Relaxed crystal structures

BaSrTi2O6 (I4mm), relaxed in HSE06:
{"group": "I4mm", "cell": {"a": 5.55, "c": 8.029}, "sites": [["Ba", "2a", 0, 0, 0], ["Sr", "2a", 0, 0, 0.4932], ["Ti", "4b", 0, 0.5, 0.2421], ["O", "4b", 0, 0.5, 0.0151], ["O", "8c", 0.2487, 0.2487, 0.2608]]}

NaSrHfNbO6 (F-43m), relaxed in HSE06:
{"group": "F-43m", "cell": {"a": 8.064}, "sites": [["Na", "4a", 0, 0, 0], ["Sr", "4b", 0.5, 0.5, 0.5], ["Hf", "4c", 0.25, 0.25, 0.25], ["Nb", "4d", 0.75, 0.75, 0.75], ["O", "24g", 0.5058, 0.25, 0.25]]}

LiSr2ReO6 (I4/m), relaxed in HSE06:
{"group": "I4/m", "cell": {"a": 5.533, "c": 7.969}, "sites": [["Li", "2a", 0, 0, 0], ["Sr", "4d", 0, 0.5, 0.25], ["Re", "2b", 0, 0, 0.5], ["O", "4e", 0, 0, 0.2659], ["O", "8h", 0.2248, 0.3072, 0]]}
